Relaxed point defects in LaP7 (P21/c)

Each is one defect in a periodic cell, named by the atoms that it adds and removes. Nearby atoms may have rearranged, and its site needn't be the most stable one. Unless it was free, the lattice is the bulk crystal's, which may come from another functional.

Si in place of one P atom (La8P55Si, charge -1), loosely relaxed in r2SCAN:
64
Lattice="-6.5839 0 7.9767 -7.5111 0 -7.9753 0 -11.7608 0" pbc="T T T"
P -6.8 -1.177 -6.52
La -8.132 -9.977 -6.246
P -6.528 -7.207 -6.069
P -7.112 -3.29 -5.974
P -7.996 -6.269 -4.69
P -5.516 -9.88 -4.379
P -5.781 -3.67 -4.208
P -4.845 -0.145 -4.058
P -9.705 -11.631 -3.916
P -8.757 -8.092 -3.777
P -9.078 -1.919 -3.577
P -6.558 -5.462 -3.248
Si -10.18 -4.766 -2.591
P -3.029 -4.688 -2.56
La -11.423 -7.644 -2.252
La -4.382 -7.648 -2.269
P -9.825 -10.425 -2.104
P -2.775 -10.424 -2.093
P -7.442 -8.464 -1.997
P -10.441 -2.566 -1.976
P -3.353 -2.569 -2.01
P -8.051 -4.533 -1.905
La -6.449 -1.811 -1.721
P -7.757 -10.58 -1.466
P -4.233 -11.352 -0.727
P -11.275 -11.345 -0.72
P -8.796 -7.767 -0.394
P -1.761 -7.774 -0.408
P -2.032 -2.205 -0.251
P -9.111 -2.206 -0.236
P -1.077 -5.751 -0.077
P -8.115 -5.733 -0.099
P -13 -6.012 0.084
P -5.947 -6.007 0.078
P -12.049 -9.545 0.247
P -5.007 -9.544 0.226
P -12.326 -3.982 0.397
P -5.278 -3.979 0.403
P -9.86 -0.389 0.73
P -2.817 -0.412 0.717
P -6.343 -1.176 1.45
La -7.672 -9.973 1.709
P -6.05 -7.215 1.884
P -10.733 -9.188 2.004
P -3.693 -9.197 1.996
P -6.659 -3.29 1.99
P -11.314 -1.329 2.091
P -4.274 -1.345 2.085
La -9.714 -4.1 2.236
La -2.663 -4.117 2.274
P -11.056 -7.069 2.563
P -4.001 -7.083 2.559
P -7.526 -6.293 3.256
P -5.067 -9.896 3.579
P -5.323 -3.673 3.76
P -4.37 -0.147 3.905
P -9.254 -11.616 4.061
P -8.292 -8.095 4.198
P -8.569 -1.876 4.374
P -6.097 -5.473 4.701
P -6.974 -8.474 5.978
P -7.562 -4.546 6.083
La -5.939 -1.782 6.255
P -7.291 -10.584 6.519

Si in place of one P atom (La8P55Si, charge +1), loosely relaxed in r2SCAN:
64
Lattice="-6.5839 0 7.9767 -7.5111 0 -7.9753 0 -11.7608 0" pbc="T T T"
P -6.803 -1.224 -6.487
La -8.102 -9.969 -6.273
P -6.55 -7.2 -6.024
P -7.117 -3.347 -6.001
P -8.066 -6.338 -4.651
P -5.52 -9.9 -4.411
P -5.832 -3.738 -4.21
P -9.632 -11.688 -3.973
P -4.82 -0.149 -4.049
P -8.824 -8.194 -3.756
P -9.048 -2.023 -3.783
P -6.638 -5.504 -3.211
P -10.104 -4.726 -2.527
P -3.044 -4.711 -2.531
La -11.519 -7.527 -2.265
P -10.557 -2.598 -2.274
La -4.4 -7.681 -2.228
P -2.761 -10.434 -2.083
P -7.5 -8.485 -2
P -3.329 -2.582 -1.995
Si -9.391 -11.376 -1.78
P -8.073 -4.517 -1.838
La -6.283 -1.796 -1.755
P -7.428 -10.57 -1.344
P -4.188 -11.372 -0.693
P -11.386 -11.184 -0.675
P -9.21 -1.669 -0.731
P -8.868 -7.806 -0.398
P -1.747 -7.787 -0.396
P -2.027 -2.242 -0.222
P -8.182 -5.782 -0.052
P -1.076 -5.762 -0.073
P -13.002 -6.007 0.117
P -6.003 -6.034 0.076
P -12.052 -9.328 0.209
P -4.964 -9.576 0.296
P -12.292 -3.987 0.402
P -5.312 -4.008 0.377
P -2.786 -0.437 0.747
P -10.036 -0.287 0.808
P -6.336 -1.169 1.427
La -7.626 -9.978 1.738
P -6.061 -7.232 1.894
P -6.697 -3.28 1.941
P -3.629 -9.184 2.03
P -10.73 -9.129 2
P -11.335 -1.419 2.145
P -4.275 -1.337 2.097
La -2.693 -4.154 2.217
La -9.73 -4.183 2.379
P -4.007 -7.068 2.545
P -11.089 -7.047 2.646
P -7.526 -6.313 3.275
P -4.969 -9.867 3.643
P -5.386 -3.651 3.728
P -4.321 -0.139 3.932
P -9.235 -11.624 4.067
P -8.306 -8.103 4.217
P -8.559 -1.89 4.383
P -6.113 -5.451 4.696
P -6.971 -8.469 5.976
P -7.566 -4.552 6.093
La -5.99 -1.753 6.236
P -7.273 -10.583 6.51

Si in place of one P atom (La8P55Si, atomic moments summing to 0.5 μB), relaxed in r2SCAN:
64
Lattice="-6.5839 0 7.9767 -7.5111 0 -7.9753 0 -11.7608 0" pbc="T T T"
P -6.826 -1.036 -6.587
La -8.126 -9.956 -6.273
P -6.522 -7.208 -6.092
Si -6.977 -3.201 -5.975
P -7.966 -6.258 -4.71
P -5.525 -9.874 -4.39
P -5.752 -3.674 -4.098
P -4.855 -0.138 -4.068
P -9.709 -11.629 -3.941
P -8.756 -8.07 -3.782
P -9.01 -1.89 -3.621
P -6.544 -5.489 -3.236
P -10.088 -4.7 -2.583
P -3.041 -4.697 -2.569
La -11.43 -7.669 -2.279
La -4.385 -7.671 -2.269
P -9.818 -10.428 -2.123
P -2.779 -10.431 -2.106
P -7.444 -8.462 -2
P -10.4 -2.577 -2.034
P -3.356 -2.584 -1.991
P -8.039 -4.553 -1.895
La -6.42 -1.777 -1.71
P -7.755 -10.578 -1.477
P -4.222 -11.365 -0.73
P -11.279 -11.337 -0.747
P -8.825 -7.785 -0.411
P -1.772 -7.785 -0.426
P -9.097 -2.214 -0.26
P -2.027 -2.24 -0.224
P -8.157 -5.759 -0.08
P -1.085 -5.766 -0.089
P -13.009 -6.041 0.047
P -5.984 -6.022 0.07
P -5.006 -9.566 0.229
P -12.044 -9.529 0.216
P -12.307 -4.023 0.311
P -5.308 -3.996 0.396
P -9.875 -0.409 0.697
P -2.81 -0.428 0.72
P -6.344 -1.186 1.453
La -7.674 -9.991 1.712
P -6.074 -7.23 1.883
P -10.738 -9.188 1.992
P -3.691 -9.202 1.991
P -6.676 -3.296 1.988
P -4.274 -1.351 2.085
P -11.37 -1.301 2.065
La -9.749 -4.105 2.247
La -2.735 -4.135 2.26
P -11.053 -7.068 2.545
P -4.019 -7.085 2.536
P -7.54 -6.301 3.257
P -5.058 -9.897 3.582
P -5.355 -3.676 3.761
P -4.374 -0.156 3.904
P -9.264 -11.63 4.052
P -8.304 -8.109 4.189
P -8.588 -1.89 4.381
P -6.114 -5.483 4.7
P -6.981 -8.479 5.961
P -7.571 -4.55 6.078
La -5.963 -1.781 6.249
P -7.294 -10.588 6.5

Ge in place of one P atom (GeLa8P55, charge -1), loosely relaxed in r2SCAN:
64
Lattice="-6.5839 0 7.9767 -7.5111 0 -7.9753 0 -11.7608 0" pbc="T T T"
P -6.805 -1.193 -6.511
La -8.137 -9.988 -6.242
P -6.529 -7.215 -6.078
P -7.128 -3.299 -5.964
P -7.983 -6.294 -4.696
P -5.526 -9.887 -4.374
P -5.799 -3.668 -4.193
P -4.848 -0.146 -4.051
P -9.67 -11.645 -3.985
P -8.767 -8.097 -3.749
P -9.043 -1.922 -3.633
P -6.566 -5.466 -3.251
P -3.049 -4.693 -2.556
P -10.093 -4.694 -2.531
La -4.388 -7.663 -2.261
La -11.407 -7.641 -2.253
P -2.778 -10.426 -2.096
Ge -9.839 -10.288 -2.096
P -7.401 -8.482 -1.987
P -10.406 -2.565 -2.016
P -3.37 -2.572 -2.009
P -8.038 -4.544 -1.875
La -6.443 -1.748 -1.724
P -7.632 -10.584 -1.393
P -11.365 -11.396 -0.705
P -4.237 -11.346 -0.723
P -8.804 -7.791 -0.412
P -1.766 -7.781 -0.406
P -2.042 -2.218 -0.254
P -9.113 -2.2 -0.241
P -8.129 -5.767 -0.073
P -1.09 -5.756 -0.079
P -13.012 -6.008 0.083
P -5.957 -6.008 0.076
P -12.092 -9.54 0.244
P -4.99 -9.543 0.259
P -12.343 -3.983 0.413
P -5.283 -3.979 0.405
P -9.92 -0.4 0.715
P -2.821 -0.419 0.713
P -6.347 -1.183 1.439
La -7.665 -9.985 1.686
P -6.049 -7.219 1.887
P -10.755 -9.205 1.99
P -3.664 -9.187 2.019
P -6.665 -3.29 1.987
P -11.324 -1.359 2.118
P -4.28 -1.349 2.07
La -9.729 -4.105 2.25
La -2.667 -4.096 2.273
P -11.057 -7.084 2.548
P -3.999 -7.068 2.555
P -7.527 -6.299 3.261
P -5.038 -9.901 3.592
P -5.347 -3.66 3.767
P -4.327 -0.155 3.892
P -9.258 -11.619 4.058
P -8.297 -8.097 4.201
P -8.579 -1.881 4.379
P -6.114 -5.461 4.704
P -6.975 -8.47 5.977
P -7.583 -4.546 6.084
La -5.951 -1.765 6.26
P -7.293 -10.581 6.517

Ge in place of one P atom (GeLa8P55, charge +1), loosely relaxed in r2SCAN:
64
Lattice="-6.5839 0 7.9767 -7.5111 0 -7.9753 0 -11.7608 0" pbc="T T T"
P -6.803 -1.17 -6.511
La -8.116 -9.994 -6.257
P -6.537 -7.215 -6.086
P -7.132 -3.285 -5.977
P -8.012 -6.288 -4.711
P -5.524 -9.872 -4.377
P -5.805 -3.66 -4.21
P -4.844 -0.128 -4.037
P -9.716 -11.716 -3.915
P -8.775 -8.111 -3.796
P -9.085 -2.008 -3.453
P -6.564 -5.476 -3.28
P -3.021 -4.693 -2.567
Ge -10.234 -4.62 -2.571
La -11.469 -7.757 -2.309
La -4.392 -7.649 -2.279
P -9.803 -10.502 -2.112
P -2.77 -10.424 -2.087
P -7.465 -8.456 -2.008
P -3.344 -2.572 -2.036
P -7.963 -4.472 -1.926
P -10.423 -2.422 -1.756
La -6.386 -1.764 -1.695
P -7.743 -10.572 -1.448
P -4.224 -11.354 -0.722
P -11.267 -11.35 -0.696
P -1.757 -7.793 -0.425
P -8.859 -7.745 -0.442
P -2.043 -2.214 -0.261
P -1.064 -5.776 -0.129
P -8.186 -5.704 -0.124
P -9.023 -2.145 -0.108
P -5.995 -6.006 0.043
P -12.995 -6.023 0.069
P -5.014 -9.551 0.222
P -12.038 -9.538 0.241
P -12.355 -3.983 0.405
P -5.301 -3.989 0.376
P -2.808 -0.411 0.725
P -9.864 -0.348 0.8
P -6.304 -1.212 1.458
La -7.685 -9.966 1.716
P -6.084 -7.217 1.86
P -10.736 -9.166 2.013
P -3.682 -9.199 1.963
La -2.681 -4.169 2.032
P -6.609 -3.317 2.021
P -11.324 -1.326 2.125
P -4.246 -1.35 2.105
La -9.719 -4.096 2.281
P -4.022 -7.078 2.51
P -11.071 -7.05 2.559
P -7.527 -6.293 3.257
P -5.045 -9.895 3.562
P -5.262 -3.684 3.794
P -4.382 -0.156 3.918
P -9.252 -11.607 4.065
P -8.297 -8.092 4.198
P -8.553 -1.866 4.366
P -6.077 -5.498 4.692
P -6.973 -8.491 5.965
P -7.541 -4.546 6.052
La -5.961 -1.752 6.275
P -7.286 -10.595 6.52

Ge in place of one P atom (GeLa8P55, atomic moments summing to 0.5 μB), relaxed in r2SCAN:
64
Lattice="-6.5839 0 7.9767 -7.5111 0 -7.9753 0 -11.7608 0" pbc="T T T"
P -6.81 -0.991 -6.62
La -8.123 -9.949 -6.267
P -6.522 -7.204 -6.084
Ge -7.114 -3.227 -5.97
P -7.965 -6.255 -4.698
P -5.525 -9.876 -4.381
P -5.731 -3.674 -4.062
P -4.858 -0.142 -4.067
P -9.708 -11.625 -3.936
P -8.752 -8.068 -3.771
P -9.008 -1.882 -3.599
P -6.537 -5.486 -3.221
P -10.082 -4.687 -2.581
P -3.042 -4.697 -2.558
La -11.432 -7.665 -2.273
La -4.386 -7.668 -2.26
P -9.815 -10.427 -2.115
P -2.782 -10.431 -2.101
P -7.445 -8.457 -1.989
P -10.399 -2.568 -2.015
P -3.357 -2.584 -1.984
P -8.033 -4.546 -1.885
La -6.41 -1.77 -1.699
P -7.753 -10.573 -1.465
P -4.221 -11.366 -0.722
P -11.274 -11.336 -0.738
P -8.83 -7.78 -0.402
P -1.771 -7.782 -0.419
P -9.089 -2.203 -0.248
P -2.033 -2.245 -0.211
P -8.163 -5.755 -0.071
P -1.079 -5.764 -0.081
P -13.004 -6.044 0.048
P -5.99 -6.021 0.078
P -5.005 -9.566 0.236
P -12.037 -9.523 0.219
P -12.276 -4.041 0.293
P -5.314 -3.995 0.403
P -9.867 -0.398 0.712
P -2.809 -0.428 0.73
P -6.341 -1.188 1.465
La -7.672 -9.987 1.72
P -6.08 -7.228 1.892
P -10.738 -9.186 2.001
P -3.691 -9.202 1.996
P -6.677 -3.297 2.001
P -4.272 -1.35 2.1
P -11.376 -1.299 2.058
La -2.759 -4.164 2.253
La -9.75 -4.102 2.258
P -4.022 -7.087 2.542
P -11.053 -7.068 2.557
P -7.543 -6.297 3.266
P -5.058 -9.893 3.591
P -5.358 -3.674 3.774
P -4.374 -0.152 3.916
P -9.267 -11.629 4.057
P -8.307 -8.107 4.196
P -8.587 -1.888 4.39
P -6.114 -5.484 4.71
P -6.983 -8.476 5.966
P -7.568 -4.547 6.089
La -5.956 -1.775 6.262
P -7.296 -10.585 6.501

Ba in place of one La atom (BaLa7P56, charge -1), relaxed in r2SCAN:
64
Lattice="-6.5839 0 7.9767 -7.5111 0 -7.9753 0 -11.7608 0" pbc="T T T"
P -6.801 -1.236 -6.523
Ba -8.142 -10.015 -6.228
P -6.481 -7.193 -6.086
P -7.092 -3.332 -5.993
P -7.959 -6.281 -4.703
P -5.418 -9.838 -4.341
P -5.787 -3.656 -4.202
P -4.829 -0.131 -4.07
P -9.77 -11.663 -3.913
P -8.771 -8.004 -3.697
P -9.075 -1.912 -3.593
P -6.551 -5.454 -3.261
P -3.023 -4.697 -2.564
P -10.091 -4.722 -2.548
La -11.426 -7.657 -2.252
La -4.366 -7.663 -2.272
P -9.825 -10.443 -2.122
P -2.763 -10.425 -2.113
P -7.431 -8.452 -1.981
P -10.425 -2.605 -1.992
P -3.368 -2.585 -2.017
P -8.038 -4.549 -1.894
La -6.442 -1.768 -1.738
P -7.759 -10.579 -1.488
P -11.259 -11.321 -0.712
P -4.245 -11.346 -0.746
P -1.802 -7.748 -0.451
P -8.791 -7.779 -0.374
P -9.091 -2.227 -0.245
P -2.074 -2.228 -0.245
P -1.082 -5.759 -0.097
P -8.124 -5.749 -0.072
P -12.998 -6.022 0.065
P -5.953 -6.007 0.077
P -11.969 -9.505 0.241
P -5.029 -9.546 0.223
P -12.323 -3.998 0.375
P -5.287 -3.98 0.406
P -9.862 -0.424 0.719
P -2.867 -0.44 0.712
P -6.375 -1.193 1.445
La -7.673 -9.988 1.716
P -6.069 -7.207 1.895
P -10.67 -9.162 2.014
P -3.748 -9.218 2.018
P -6.668 -3.301 1.999
P -4.312 -1.354 2.082
P -11.318 -1.334 2.09
La -9.705 -4.096 2.262
La -2.668 -4.118 2.262
P -11.018 -7.041 2.546
P -4.019 -7.095 2.56
P -7.539 -6.273 3.26
P -5.125 -9.904 3.603
P -5.333 -3.668 3.766
P -4.43 -0.167 3.914
P -9.249 -11.633 4.059
P -8.29 -8.091 4.176
P -8.558 -1.886 4.392
P -6.106 -5.466 4.707
P -6.988 -8.467 5.965
P -7.559 -4.522 6.081
La -5.965 -1.776 6.274
P -7.261 -10.592 6.391

Ba in place of one La atom (BaLa7P56, charge +1), loosely relaxed in r2SCAN:
64
Lattice="-6.5839 0 7.9767 -7.5111 0 -7.9753 0 -11.7608 0" pbc="T T T"
P -6.762 -1.266 -6.507
Ba -8.351 -10.012 -6.32
P -6.457 -7.235 -6.076
P -7.092 -3.356 -5.982
P -5.513 -10.11 -5.091
P -7.957 -6.321 -4.711
P -5.786 -3.689 -4.197
P -4.776 -0.233 -4.238
P -9.831 -11.61 -3.834
P -8.764 -8.054 -3.72
P -9.086 -1.848 -3.571
P -6.555 -5.482 -3.262
P -10.087 -4.723 -2.584
P -3.02 -4.669 -2.53
La -11.451 -7.583 -2.343
P -2.831 -10.416 -2.154
La -4.335 -7.497 -2.19
P -9.902 -10.394 -2.017
P -7.416 -8.494 -2.012
P -10.419 -2.616 -1.988
P -3.392 -2.56 -2.01
P -8.04 -4.566 -1.912
La -6.463 -1.783 -1.75
P -7.805 -10.592 -1.464
P -4.285 -11.319 -0.758
P -11.183 -11.451 -0.582
P -8.764 -7.78 -0.401
P -1.81 -7.698 -0.437
P -9.036 -2.352 -0.265
P -2.101 -2.197 -0.243
P -8.124 -5.749 -0.079
P -1.056 -5.734 -0.064
P -12.976 -6.047 0.072
P -5.954 -5.974 0.097
P -5.018 -9.476 0.189
P -12.31 -4.022 0.392
P -5.294 -3.948 0.415
P -11.846 -9.7 0.628
P -9.733 -0.56 0.749
P -2.922 -0.43 0.709
P -6.387 -1.185 1.448
La -7.563 -9.989 1.717
P -6.08 -7.172 1.915
P -3.806 -9.191 2.035
P -6.674 -3.291 2.011
P -11.241 -1.521 2.028
P -10.372 -8.992 2.119
P -4.335 -1.33 2.109
La -9.683 -4.141 2.27
La -2.671 -4.093 2.259
P -4.022 -7.061 2.569
P -11.036 -6.968 2.665
P -7.534 -6.233 3.278
P -5.16 -9.871 3.634
P -5.332 -3.63 3.779
P -4.476 -0.144 3.945
P -9.219 -11.608 4.018
P -8.274 -8.045 4.202
P -8.582 -1.882 4.381
P -6.106 -5.425 4.721
P -6.997 -8.438 5.99
P -7.555 -4.497 6.112
La -6.001 -1.791 6.294
P -7.315 -10.562 6.351

Ba in place of one La atom (BaLa7P56, atomic moments summing to 0.5 μB), loosely relaxed in r2SCAN:
64
Lattice="-6.5839 0 7.9767 -7.5111 0 -7.9753 0 -11.7608 0" pbc="T T T"
P -6.786 -1.247 -6.535
Ba -8.135 -10.044 -6.188
P -6.476 -7.177 -6.103
P -7.104 -3.333 -5.976
P -7.964 -6.289 -4.709
P -5.401 -9.829 -4.336
P -5.79 -3.657 -4.199
P -4.825 -0.127 -4.056
P -9.775 -11.672 -3.899
P -8.766 -8.012 -3.696
P -9.077 -1.917 -3.584
P -6.553 -5.461 -3.264
P -3.028 -4.684 -2.577
P -10.1 -4.72 -2.548
La -4.382 -7.654 -2.268
La -11.419 -7.639 -2.273
P -9.837 -10.437 -2.117
P -2.768 -10.418 -2.109
P -7.432 -8.46 -1.976
P -10.432 -2.605 -1.988
P -3.364 -2.576 -2.008
P -8.044 -4.561 -1.897
La -6.439 -1.767 -1.737
P -7.771 -10.586 -1.477
P -4.237 -11.351 -0.744
P -11.267 -11.325 -0.698
P -1.785 -7.74 -0.482
P -8.794 -7.79 -0.373
P -9.097 -2.231 -0.239
P -2.065 -2.229 -0.24
P -8.13 -5.759 -0.076
P -1.085 -5.753 -0.094
P -12.994 -6.005 0.049
P -5.961 -6.011 0.079
P -11.942 -9.476 0.227
P -5.024 -9.544 0.214
P -12.338 -3.981 0.385
P -5.297 -3.986 0.408
P -9.86 -0.426 0.727
P -2.857 -0.442 0.72
P -6.371 -1.195 1.44
La -7.663 -10.003 1.712
P -6.075 -7.219 1.892
P -10.66 -9.165 2.013
P -3.75 -9.217 2.01
P -6.677 -3.302 1.997
P -4.309 -1.359 2.084
P -11.31 -1.335 2.107
La -9.71 -4.112 2.253
La -2.676 -4.123 2.258
P -11.02 -7.05 2.549
P -4.022 -7.098 2.549
P -7.54 -6.272 3.255
P -5.116 -9.906 3.602
P -5.342 -3.661 3.763
P -4.431 -0.171 3.914
P -9.241 -11.627 4.061
P -8.298 -8.083 4.183
P -8.561 -1.885 4.393
P -6.108 -5.467 4.699
P -6.969 -8.452 5.942
P -7.565 -4.529 6.07
La -5.965 -1.768 6.261
P -7.252 -10.569 6.412

C in place of one P atom (CLa8P55, charge -1), loosely relaxed in r2SCAN:
64
Lattice="-6.5839 0 7.9767 -7.5111 0 -7.9753 0 -11.7608 0" pbc="T T T"
P -6.799 -1.174 -6.545
La -8.124 -10.001 -6.234
P -6.531 -7.229 -6.077
P -7.123 -3.283 -5.987
P -8.02 -6.321 -4.701
P -5.506 -9.868 -4.415
P -5.816 -3.669 -4.213
P -4.844 -0.135 -4.092
P -8.791 -8.145 -3.789
P -9.701 -11.488 -3.676
P -9.05 -1.836 -3.616
P -6.591 -5.478 -3.275
P -10.097 -4.688 -2.551
P -3.041 -4.682 -2.542
La -11.437 -7.696 -2.259
La -4.408 -7.681 -2.268
P -2.785 -10.43 -2.089
C -9.72 -10.792 -2.037
P -7.509 -8.552 -2.013
P -10.386 -2.56 -2.015
P -3.364 -2.559 -1.996
P -8.044 -4.537 -1.896
La -6.474 -1.734 -1.731
P -7.993 -10.643 -1.492
P -11.04 -11.25 -0.934
P -4.231 -11.354 -0.706
P -8.835 -7.787 -0.416
P -1.766 -7.774 -0.402
P -9.086 -2.235 -0.222
P -2.037 -2.196 -0.238
P -8.148 -5.761 -0.091
P -1.088 -5.748 -0.075
P -13.012 -6.017 0.086
P -5.974 -6.007 0.079
P -11.978 -9.58 0.18
P -5.019 -9.547 0.235
P -12.331 -3.988 0.403
P -5.291 -3.98 0.402
P -9.853 -0.404 0.687
P -2.81 -0.4 0.746
P -6.301 -1.163 1.494
La -7.695 -10.007 1.68
P -6.07 -7.219 1.891
P -10.722 -9.166 1.969
P -3.706 -9.192 2.006
P -6.647 -3.276 2.003
P -11.311 -1.311 2.048
P -4.238 -1.301 2.168
La -9.718 -4.086 2.256
La -2.663 -4.074 2.283
P -4.014 -7.067 2.544
P -11.063 -7.055 2.565
P -7.533 -6.293 3.274
P -5.088 -9.869 3.594
P -5.332 -3.662 3.781
P -4.349 -0.095 3.987
P -9.255 -11.615 4.059
P -8.303 -8.098 4.208
P -8.57 -1.871 4.393
P -6.104 -5.47 4.713
P -6.979 -8.474 5.983
P -7.569 -4.534 6.091
La -5.911 -1.728 6.256
P -7.302 -10.581 6.53

C in place of one P atom (CLa8P55, charge +1), loosely relaxed in r2SCAN:
64
Lattice="-6.5839 0 7.9767 -7.5111 0 -7.9753 0 -11.7608 0" pbc="T T T"
P -6.791 -1.182 -6.537
La -8.112 -10.013 -6.31
P -6.519 -7.251 -6.127
P -7.13 -3.288 -5.986
P -8.018 -6.321 -4.775
P -5.519 -9.908 -4.444
P -5.811 -3.696 -4.22
P -4.858 -0.165 -4.071
P -8.87 -8.138 -3.904
P -9.653 -11.476 -3.668
P -9.005 -1.809 -3.544
P -6.586 -5.524 -3.315
P -10.067 -4.667 -2.588
P -3.049 -4.708 -2.539
La -4.376 -7.694 -2.29
La -11.522 -7.547 -2.292
P -7.541 -8.449 -2.194
P -2.783 -10.439 -2.077
C -9.673 -10.917 -1.953
P -10.365 -2.57 -1.978
P -3.357 -2.589 -1.988
P -8.017 -4.588 -1.923
La -6.401 -1.881 -1.667
P -8.268 -10.278 -1.185
P -11.053 -11.392 -0.846
P -4.228 -11.371 -0.699
P -8.866 -7.795 -0.52
P -1.77 -7.781 -0.401
P -9.049 -2.305 -0.187
P -2.031 -2.217 -0.234
P -8.111 -5.785 -0.108
P -1.094 -5.753 -0.082
P -11.914 -9.608 0.115
P -13.021 -6.005 0.065
P -5.947 -6.034 0.071
P -5.055 -9.576 0.238
P -12.342 -3.983 0.401
P -5.287 -3.998 0.413
P -2.798 -0.417 0.743
P -9.798 -0.488 0.758
P -6.271 -1.168 1.518
La -7.657 -10.046 1.858
P -6.074 -7.226 1.89
P -10.711 -9.214 1.961
P -3.705 -9.193 1.974
P -6.642 -3.283 2.022
P -11.318 -1.363 2.088
La -2.664 -4.097 2.249
P -4.205 -1.3 2.188
La -9.738 -4.137 2.284
P -11.051 -7.099 2.522
P -4.014 -7.067 2.53
P -7.53 -6.292 3.266
P -5.02 -9.842 3.631
P -5.316 -3.664 3.781
P -4.304 -0.076 4.006
P -9.271 -11.644 4.09
P -8.296 -8.093 4.214
P -8.576 -1.897 4.398
P -6.113 -5.458 4.704
P -6.982 -8.469 5.985
P -7.578 -4.541 6.087
La -5.918 -1.761 6.259
P -7.284 -10.586 6.501

C in place of one P atom (CLa8P55, atomic moments summing to 0.5 μB), loosely relaxed in r2SCAN:
64
Lattice="-6.5839 0 7.9767 -7.5111 0 -7.9753 0 -11.7608 0" pbc="T T T"
P -6.804 -1.168 -6.541
La -8.117 -9.992 -6.279
P -6.532 -7.231 -6.099
P -7.134 -3.277 -5.985
P -8.031 -6.337 -4.721
P -5.513 -9.872 -4.445
P -5.819 -3.684 -4.222
P -4.849 -0.131 -4.089
P -8.835 -8.158 -3.813
P -9.678 -11.5 -3.678
P -9.04 -1.84 -3.582
P -6.599 -5.498 -3.291
P -10.083 -4.662 -2.575
P -3.055 -4.685 -2.548
La -4.406 -7.686 -2.28
La -11.504 -7.547 -2.269
P -2.78 -10.424 -2.086
P -7.543 -8.548 -2.057
C -9.65 -10.943 -1.979
P -10.384 -2.558 -1.986
P -3.369 -2.562 -1.999
P -8.033 -4.548 -1.905
La -6.445 -1.772 -1.713
P -7.991 -10.622 -1.381
P -11.047 -11.33 -0.887
P -4.221 -11.349 -0.699
P -8.851 -7.789 -0.439
P -1.775 -7.77 -0.408
P -9.068 -2.261 -0.2
P -2.042 -2.201 -0.24
P -8.148 -5.771 -0.101
P -1.106 -5.742 -0.08
P -11.923 -9.567 0.119
P -13.033 -5.997 0.081
P -5.974 -6.007 0.072
P -5.018 -9.548 0.248
P -12.348 -3.975 0.401
P -5.302 -3.974 0.398
P -9.825 -0.433 0.728
P -2.803 -0.404 0.747
P -6.292 -1.153 1.507
La -7.676 -9.997 1.732
P -6.073 -7.211 1.887
P -10.71 -9.172 1.954
P -3.692 -9.176 2.002
P -6.651 -3.268 2.008
P -11.322 -1.326 2.064
La -2.682 -4.083 2.249
P -4.229 -1.29 2.176
La -9.723 -4.102 2.265
P -11.062 -7.063 2.538
P -4.018 -7.05 2.546
P -7.538 -6.285 3.264
P -5.038 -9.837 3.626
P -5.332 -3.65 3.776
P -4.332 -0.077 3.997
P -9.26 -11.614 4.067
P -8.307 -8.085 4.205
P -8.578 -1.873 4.39
P -6.12 -5.449 4.704
P -6.986 -8.457 5.976
P -7.585 -4.528 6.087
La -5.93 -1.737 6.259
P -7.287 -10.57 6.511

Al in place of one P atom (AlLa8P55), loosely relaxed in r2SCAN:
64
Lattice="-6.5839 0 7.9767 -7.5111 0 -7.9753 0 -11.7608 0" pbc="T T T"
P -6.828 -1.209 -6.49
La -8.111 -9.968 -6.275
P -6.563 -7.185 -6.038
P -7.142 -3.329 -5.989
P -8.072 -6.329 -4.655
P -5.535 -9.871 -4.409
P -5.839 -3.728 -4.216
P -9.607 -11.668 -4.023
P -4.847 -0.122 -4.04
P -8.817 -8.187 -3.755
P -9.059 -2.008 -3.759
P -6.642 -5.498 -3.219
P -3.045 -4.695 -2.566
P -10.123 -4.709 -2.524
La -4.414 -7.669 -2.249
La -11.506 -7.547 -2.248
P -10.514 -2.57 -2.183
P -2.778 -10.419 -2.092
P -7.475 -8.471 -2.007
P -3.346 -2.571 -2.014
Al -9.33 -11.397 -1.756
P -8.082 -4.519 -1.848
La -6.316 -1.769 -1.754
P -7.305 -10.531 -1.322
P -4.203 -11.358 -0.693
P -11.422 -11.205 -0.693
P -9.188 -1.83 -0.534
P -8.851 -7.805 -0.408
P -1.761 -7.771 -0.41
P -2.035 -2.228 -0.247
P -8.183 -5.775 -0.059
P -1.095 -5.744 -0.083
P -13.021 -5.992 0.105
P -6.002 -6.021 0.07
P -12.086 -9.336 0.208
P -4.963 -9.559 0.308
P -12.33 -3.968 0.402
P -5.317 -3.993 0.377
P -2.787 -0.424 0.731
P -10.076 -0.307 0.777
P -6.335 -1.159 1.428
La -7.63 -9.97 1.705
P -6.062 -7.222 1.887
P -3.611 -9.163 2.039
P -10.75 -9.126 1.981
P -6.688 -3.267 1.954
P -4.272 -1.32 2.087
La -2.7 -4.122 2.227
P -11.371 -1.397 2.164
La -9.73 -4.118 2.313
P -4.009 -7.049 2.55
P -11.095 -7.032 2.612
P -7.529 -6.292 3.261
P -4.964 -9.86 3.634
P -5.375 -3.633 3.739
P -4.284 -0.123 3.918
P -9.258 -11.604 4.055
P -8.314 -8.083 4.199
P -8.572 -1.866 4.37
P -6.116 -5.439 4.69
P -6.984 -8.455 5.963
P -7.576 -4.536 6.08
La -5.972 -1.727 6.242
P -7.286 -10.569 6.49
